Relaxed structures from a DFT study of the reaction N-H* + ZrCl4 → N-ZrCl3* + HCl (first ligand exchange) on α-cristobalite SiO2(101) with 4.9 NH2 per nm²

They can include metastable forms, forms that only their symmetry keeps from distorting, and reference structures, such as a clean host or a free molecule. Many lattices were held, and may come from another functional. Learned potentials proposed many of the starting structures, and made any amorphous part.

A slab (3 Cl, 23 H, 8 N, 56 O, 32 Si and 1 Zr atoms), relaxed in r2SCAN+rVV10 with the first 40 atoms held:
123
Lattice="12.8567 0 0 -2.0524 12.6918 0 0 0 25" pbc="T T F"
H 7.08 2.814 6
H 3.353 5.987 6
H -0.375 9.16 6
H 8.755 12.333 6
H 1.73 0.184 6.474
H 10.859 3.357 6.474
H 7.132 6.53 6.474
H 3.405 9.703 6.474
O 5.86 1.102 7.332
O 2.133 4.275 7.332
O 11.262 7.448 7.332
O 7.535 10.621 7.332
Si 6.589 2.542 7.355
Si 2.862 5.715 7.355
Si -0.866 8.888 7.355
Si 8.264 12.061 7.355
Si 2.254 0.295 7.843
O 9.267 0.518 7.774
Si 11.383 3.467 7.843
O 5.539 3.691 7.774
Si 7.656 6.64 7.843
O 1.812 6.864 7.774
Si 3.929 9.813 7.843
O 10.941 10.037 7.774
O 0 2.816 7.898
O 9.129 5.989 7.898
O 5.402 9.162 7.898
O 1.675 12.335 7.898
Si 5.232 0.017 8.345
O 2.383 1.84 8.29
Si 1.505 3.19 8.345
O 11.512 5.013 8.29
Si 10.634 6.363 8.345
O 7.785 8.186 8.29
Si 6.907 9.536 8.345
O 4.058 11.358 8.29
O 7.806 2.577 8.414
O 4.078 5.75 8.414
O 0.351 8.923 8.414
O 9.481 12.096 8.414
Si 9.1 1.719 8.849
Si 1.653 8.069 8.848
Si 10.78 11.241 8.847
O 10.41 2.668 8.867
Si 5.38 4.891 8.853
O 6.682 5.85 8.866
O 2.955 9.022 8.866
O -0.773 12.194 8.867
O 5.261 0.648 9.827
O 1.493 3.805 9.844
O 10.707 7.001 9.825
O 6.94 10.152 9.836
O 8.854 1.146 10.338
O 5.2 4.307 10.348
O 1.463 7.494 10.345
O 10.573 10.669 10.341
O 9.307 5.278 11.219
Si 10.023 6.72 11.248
Si 4.658 0.428 11.305
Si 0.909 3.556 11.326
O 5.497 8.538 11.333
Si 6.319 9.931 11.307
O 1.805 11.716 11.341
O 0.129 2.142 11.37
O 3.65 1.644 11.642
O 8.979 7.906 11.569
O 5.333 11.16 11.646
O -0.129 4.749 11.71
Si 9.442 1.314 11.834
Si -1.712 10.821 11.846
O 10.906 0.636 11.9
Si 5.75 4.499 11.861
Si 2.011 7.696 11.855
O 7.224 3.86 12.036
O 3.462 7.021 12.04
O -0.243 10.175 11.959
O 9.607 2.867 12.26
O 5.85 6.06 12.262
O 2.136 9.248 12.277
O -1.607 12.371 12.309
O 5.853 0.441 12.391
Si 12.4 1.022 12.389
O 2.11 3.604 12.405
Si 8.764 4.258 12.368
O 11.156 6.752 12.418
Si 4.998 7.429 12.408
O 7.523 9.911 12.397
Si 1.265 10.611 12.396
Si 8.847 9.04 12.72
Si 3.439 2.76 12.806
Si -0.32 5.957 12.767
O 0.945 6.944 12.824
O 10.128 10.012 12.815
Si 5.112 12.273 12.813
O 8.462 0.555 12.874
O 4.737 3.73 12.861
N 8.993 4.987 13.885
N 12.463 1.605 14.001
N 5.295 8.053 13.958
N 1.45 11.245 13.963
H 5.102 9.033 14.149
H 1.251 12.232 14.105
N 8.707 8.196 14.237
N 3.188 2.035 14.326
H 11.651 2.114 14.332
H 7.742 7.866 14.347
N 4.869 11.526 14.32
H -0.686 4.33 14.43
N -0.659 5.343 14.355
H 8.428 4.492 14.585
H 3.899 11.395 14.59
H 12.702 0.913 14.701
H 2.254 2.108 14.708
H 1.096 10.701 14.741
H 5.125 7.487 14.778
H 3.883 2.157 15.048
H 8.872 8.817 15.027
H -0.034 5.676 15.084
H 5.439 11.791 15.109
Zr 10.02 6.246 15.182
Cl -1.278 8.113 15.496
Cl 10.696 4.552 16.797
Cl 8.232 6.678 16.763

A slab (3 Cl, 23 H, 8 N, 56 O, 32 Si and 1 Zr atoms), relaxed in r2SCAN+rVV10 with the first 40 atoms held:
123
Lattice="12.8567 0 0 -2.0524 12.6918 0 0 0 25" pbc="T T F"
H 7.08 2.814 6
H 3.353 5.987 6
H -0.375 9.16 6
H 8.755 12.333 6
H 1.73 0.184 6.474
H 10.859 3.357 6.474
H 7.132 6.53 6.474
H 3.405 9.703 6.474
O 5.86 1.102 7.332
O 2.133 4.275 7.332
O 11.262 7.448 7.332
O 7.535 10.621 7.332
Si 6.589 2.542 7.355
Si 2.862 5.715 7.355
Si -0.866 8.888 7.355
Si 8.264 12.061 7.355
Si 2.254 0.295 7.843
O 9.267 0.518 7.774
Si 11.383 3.467 7.843
O 5.539 3.691 7.774
Si 7.656 6.64 7.843
O 1.812 6.864 7.774
Si 3.929 9.813 7.843
O 10.941 10.037 7.774
O 0 2.816 7.898
O 9.129 5.989 7.898
O 5.402 9.162 7.898
O 1.675 12.335 7.898
Si 5.232 0.017 8.345
O 2.383 1.84 8.29
Si 1.505 3.19 8.345
O 11.512 5.013 8.29
Si 10.634 6.363 8.345
O 7.785 8.186 8.29
Si 6.907 9.536 8.345
O 4.058 11.358 8.29
O 7.806 2.577 8.414
O 4.078 5.75 8.414
O 0.351 8.923 8.414
O 9.481 12.096 8.414
Si 9.103 1.718 8.839
O 10.408 2.672 8.869
Si 5.384 4.894 8.854
O 6.683 5.852 8.864
Si 1.65 8.067 8.851
O 2.954 9.02 8.866
Si 10.777 11.24 8.851
O -0.773 12.192 8.867
O 5.238 0.649 9.833
O 1.548 3.798 9.838
O 10.667 6.986 9.83
O 6.929 10.174 9.826
O 8.872 1.098 10.308
O 1.44 7.501 10.347
O 5.249 4.319 10.36
O 10.546 10.694 10.353
Si 4.617 0.423 11.303
Si 0.894 3.615 11.298
Si 10.039 6.803 11.299
O 5.504 8.541 11.309
Si 6.302 9.949 11.294
O 1.75 11.717 11.321
O 0.107 2.197 11.351
O 9.236 5.392 11.364
O -0.124 4.838 11.559
O 9.039 8.03 11.591
O 5.275 11.149 11.63
O 3.623 1.643 11.673
Si 9.413 1.295 11.813
Si 5.729 4.542 11.893
Si 1.977 7.686 11.863
Si 11.098 10.868 11.863
O 10.879 0.639 11.972
O 3.446 7.037 12.01
O -0.296 10.205 11.975
O 9.586 2.872 12.135
O 7.199 3.912 12.179
O 5.827 6.1 12.295
O 2.088 9.246 12.287
O -1.63 12.434 12.293
O 5.792 0.42 12.409
Si 12.375 1.087 12.362
O 2.056 3.63 12.428
Si 8.768 4.238 12.386
O 11.213 6.791 12.407
Si 4.965 7.471 12.399
O 7.484 9.958 12.396
Si 1.223 10.61 12.383
O 8.398 0.565 12.818
Si 3.39 2.784 12.802
O 4.671 3.779 12.843
Si -0.323 5.916 12.77
Si 8.811 9.11 12.793
Si 5.068 12.264 12.798
O 0.956 6.914 12.85
O 10.091 10.107 12.874
N 5.19 8.139 13.946
N 12.375 1.781 13.97
N 9.225 4.723 14.01
N 1.411 11.255 13.953
H 9.283 5.739 14.131
H 5.063 9.141 14.075
H 0.99 12.166 14.112
N -0.528 5.101 14.238
H 0.478 1.973 14.264
N 3.092 2.047 14.316
N 8.607 8.304 14.273
N 4.875 11.537 14.322
H 12.023 1.094 14.64
H 7.646 8.146 14.559
H 3.916 11.444 14.638
H 3.884 1.583 14.746
H 8.554 4.397 14.705
H 1.182 10.645 14.728
H 4.844 7.638 14.753
H 0.223 5.325 14.893
H 2.637 2.616 15.022
H 9.192 8.537 15.062
H 5.482 11.836 15.073
Zr 11.196 3.728 15.276
Cl 9.567 1.908 15.436
Cl 0.164 3.064 16.721
Cl 10.253 5.118 16.973

A slab (3 Cl, 23 H, 8 N, 56 O, 32 Si and 1 Zr atoms), relaxed in r2SCAN+rVV10 with the first 40 atoms held:
123
Lattice="12.8567 0 0 -2.0524 12.6918 0 0 0 25" pbc="T T F"
H 7.08 2.814 6
H 3.353 5.987 6
H -0.375 9.16 6
H 8.755 12.333 6
H 1.73 0.184 6.474
H 10.859 3.357 6.474
H 7.132 6.53 6.474
H 3.405 9.703 6.474
O 5.86 1.102 7.332
O 2.133 4.275 7.332
O 11.262 7.448 7.332
O 7.535 10.621 7.332
Si 6.589 2.542 7.355
Si 2.862 5.715 7.355
Si -0.866 8.888 7.355
Si 8.264 12.061 7.355
Si 2.254 0.294 7.843
O 9.266 0.518 7.774
Si 11.383 3.467 7.843
O 5.539 3.691 7.774
Si 7.656 6.64 7.843
O 1.812 6.864 7.774
Si 3.929 9.813 7.843
O 10.942 10.037 7.774
O 0 2.816 7.898
O 9.129 5.989 7.898
O 5.402 9.162 7.898
O 1.675 12.335 7.898
Si 5.232 0.017 8.345
O 2.383 1.84 8.29
Si 1.505 3.19 8.345
O 11.512 5.013 8.29
Si 10.634 6.363 8.345
O 7.785 8.186 8.29
Si 6.907 9.536 8.345
O 4.058 11.358 8.29
O 7.806 2.577 8.414
O 4.078 5.75 8.414
O 0.351 8.923 8.414
O 9.48 12.096 8.414
Si 5.379 4.893 8.848
Si 10.777 11.241 8.844
Si 9.104 1.717 8.854
O 10.409 2.672 8.867
O 6.681 5.85 8.866
Si 1.651 8.067 8.851
O 2.954 9.022 8.867
O -0.772 12.19 8.868
O 5.242 0.635 9.839
O 1.525 3.825 9.834
O 10.699 7.004 9.823
O 6.938 10.15 9.838
O 8.905 1.132 10.346
O 5.192 4.305 10.338
O 1.457 7.494 10.349
O 10.537 10.665 10.33
O 9.25 5.31 11.209
Si 10.003 6.732 11.243
Si 4.649 0.404 11.32
O 0.201 2.108 11.299
Si 0.912 3.559 11.302
O 5.46 8.57 11.34
Si 6.311 9.945 11.309
O 1.8 11.69 11.363
O 8.98 7.936 11.564
O 5.346 11.192 11.642
O 3.639 1.612 11.694
O -0.156 4.731 11.656
Si -1.733 10.83 11.826
Si 9.452 1.346 11.857
Si 5.728 4.523 11.85
Si 1.987 7.667 11.869
O -0.27 10.161 11.901
O 10.918 0.689 12.027
O 7.188 3.865 12.047
O 3.449 7.015 12.053
O 9.582 2.909 12.224
O 5.85 6.086 12.229
O 2.1 9.216 12.315
O -1.603 12.379 12.27
O 5.838 0.435 12.412
Si 12.448 1.065 12.387
O 2.088 3.625 12.415
Si 8.727 4.283 12.363
O 11.139 6.733 12.409
Si 4.983 7.443 12.406
O 7.508 9.914 12.408
Si 1.222 10.575 12.39
Si -0.351 5.91 12.748
Si 8.843 9.056 12.724
Si 3.418 2.775 12.799
O 4.686 3.783 12.839
O 0.927 6.885 12.821
O 10.116 10.04 12.818
Si 5.117 12.291 12.819
O 8.45 0.592 12.882
N 12.547 1.797 13.928
N 8.95 5.005 13.883
N 5.288 8.051 13.961
N 1.333 11.19 13.98
H 0.837 12.06 14.146
N 8.725 8.211 14.241
H 5.094 9.027 14.166
H 0.624 1.833 14.329
N 3.132 2.04 14.319
H 12.027 4.213 14.286
N -0.726 5.23 14.298
N 4.879 11.54 14.325
H 7.764 7.882 14.376
H 3.877 1.427 14.635
H 11.89 1.495 14.636
H 8.344 4.547 14.572
H 3.917 11.425 14.622
H 1.087 10.536 14.716
H 5.148 7.473 14.777
H 8.916 8.829 15.029
H 2.911 2.671 15.081
H -0.087 5.463 15.052
H 5.481 11.761 15.103
Zr 10.021 6.232 15.172
Cl -1.223 8.059 15.443
Cl 8.207 6.675 16.735
Cl 10.722 4.61 16.839

A slab (3 Cl, 23 H, 8 N, 56 O, 32 Si and 1 Zr atoms), relaxed in r2SCAN+rVV10 with the first 40 atoms held:
123
Lattice="12.8567 0 0 -2.0524 12.6918 0 0 0 25" pbc="T T F"
H 7.08 2.814 6
H 3.353 5.987 6
H -0.375 9.16 6
H 8.755 12.333 6
H 1.73 0.184 6.474
H 10.859 3.357 6.474
H 7.132 6.53 6.474
H 3.405 9.703 6.474
O 5.86 1.102 7.332
O 2.133 4.275 7.332
O 11.262 7.448 7.332
O 7.535 10.621 7.332
Si 6.589 2.542 7.355
Si 2.862 5.715 7.355
Si -0.866 8.888 7.355
Si 8.264 12.061 7.355
Si 2.254 0.295 7.843
O 9.267 0.518 7.774
Si 11.383 3.467 7.843
O 5.539 3.691 7.774
Si 7.656 6.64 7.843
O 1.812 6.864 7.774
Si 3.929 9.813 7.843
O 10.941 10.037 7.774
O 0 2.816 7.898
O 9.129 5.989 7.898
O 5.402 9.162 7.898
O 1.675 12.335 7.898
Si 5.232 0.017 8.345
O 2.383 1.84 8.29
Si 1.505 3.19 8.345
O 11.512 5.013 8.29
Si 10.634 6.363 8.345
O 7.785 8.186 8.29
Si 6.907 9.536 8.345
O 4.058 11.358 8.29
O 7.806 2.577 8.414
O 4.078 5.75 8.414
O 0.351 8.923 8.414
O 9.481 12.096 8.414
Si 5.379 4.893 8.848
Si 1.651 8.067 8.849
Si 10.777 11.24 8.843
Si 9.104 1.717 8.854
O 10.409 2.673 8.866
O 6.681 5.85 8.865
O 2.954 9.022 8.867
O -0.772 12.19 8.867
O 5.239 0.637 9.838
O 1.523 3.826 9.834
O 10.699 6.999 9.825
O 6.937 10.15 9.837
O 8.909 1.132 10.348
O 5.192 4.307 10.339
O 1.456 7.493 10.347
O 10.537 10.661 10.328
O 9.244 5.312 11.22
Si 10.001 6.732 11.245
Si 4.646 0.404 11.318
O 0.192 2.11 11.291
Si 0.907 3.559 11.3
O 5.464 8.565 11.336
Si 6.31 9.944 11.307
O 1.799 11.688 11.357
O 8.982 7.94 11.561
O 5.34 11.187 11.639
O 3.634 1.607 11.696
O -0.159 4.733 11.657
Si -1.734 10.83 11.824
Si 9.449 1.344 11.862
Si 5.726 4.522 11.853
Si 1.987 7.668 11.866
O -0.272 10.159 11.903
O 10.916 0.689 12.039
O 3.448 7.015 12.048
O 7.184 3.864 12.054
O 9.576 2.907 12.232
O 5.846 6.085 12.237
O 2.102 9.218 12.309
O -1.601 12.38 12.259
O 5.836 0.434 12.408
Si 12.449 1.065 12.384
O 2.082 3.621 12.414
Si 8.723 4.283 12.371
O 11.136 6.732 12.413
Si 4.981 7.443 12.406
O 7.507 9.917 12.406
Si 1.222 10.575 12.387
Si 8.841 9.059 12.723
Si 3.413 2.773 12.798
O 4.68 3.781 12.837
Si -0.351 5.912 12.75
O 0.926 6.888 12.819
O 10.113 10.044 12.818
Si 5.112 12.286 12.816
O 8.446 0.586 12.882
N -0.284 1.796 13.923
N 8.953 5.002 13.891
N 5.279 8.059 13.958
N 1.338 11.192 13.976
H 0.844 12.065 14.138
N 8.718 8.21 14.236
H 5.09 9.038 14.154
H 0.661 1.834 14.299
N 3.124 2.043 14.322
H 12.034 4.218 14.294
N -0.72 5.235 14.302
N 4.862 11.528 14.317
H 7.758 7.875 14.362
H 3.869 1.433 14.645
H 11.939 1.483 14.647
H 8.384 4.513 14.591
H 3.894 11.411 14.597
H 1.088 10.542 14.713
H 5.123 7.489 14.777
H 8.897 8.826 15.028
H 2.901 2.679 15.079
H -0.079 5.471 15.054
H 5.448 11.752 15.107
Zr 10.023 6.239 15.172
Cl -1.223 8.069 15.436
Cl 8.222 6.695 16.746
Cl 10.716 4.615 16.841
